Relaxed crystal structures

Mn5Al8 (R3m), relaxed in r2SCAN:
{"group": "R3m", "cell": {"a": 12.85, "c": 7.892}, "sites": [["Mn", "3a", 0, 0, 0], ["Mn", "9b", 0.0783, 0.9217, 0.7699], ["Mn", "9b", 0.1162, 0.8838, 0.1015], ["Mn", "9b", 0.2153, 0.7847, 0.6253], ["Al", "3a", 0, 0, 0.5356], ["Al", "9b", 0.1175, 0.8825, 0.4487], ["Al", "9b", 0.2152, 0.7848, 0.2704], ["Al", "9b", 0.2612, 0.7388, 0.925], ["Al", "18c", 0.001, 0.3767, 0.5294]]}

CaMn4Al8 (I4/mmm), relaxed in r2SCAN:
{"group": "I4/mmm", "cell": {"a": 8.93, "c": 5.205}, "sites": [["Ca", "2a", 0, 0, 0], ["Mn", "8f", 0.25, 0.25, 0.25], ["Al", "8i", 0.3432, 0, 0], ["Al", "8j", 0.2719, 0.5, 0]]}

CaMn4Al8 (I4/mmm), relaxed in PBEsol:
{"group": "I4/mmm", "cell": {"a": 8.765, "c": 4.974}, "sites": [["Ca", "2a", 0, 0, 0], ["Mn", "8f", 0.25, 0.25, 0.25], ["Al", "8i", 0.3367, 0, 0], ["Al", "8j", 0.2784, 0.5, 0]]}

PrMn4Al8 (I4/mmm), relaxed in r2SCAN:
{"group": "I4/mmm", "cell": {"a": 8.999, "c": 5.128}, "sites": [["Pr", "2a", 0, 0, 0], ["Mn", "8f", 0.25, 0.25, 0.25], ["Al", "8i", 0.345, 0, 0], ["Al", "8j", 0.2753, 0.5, 0]]}
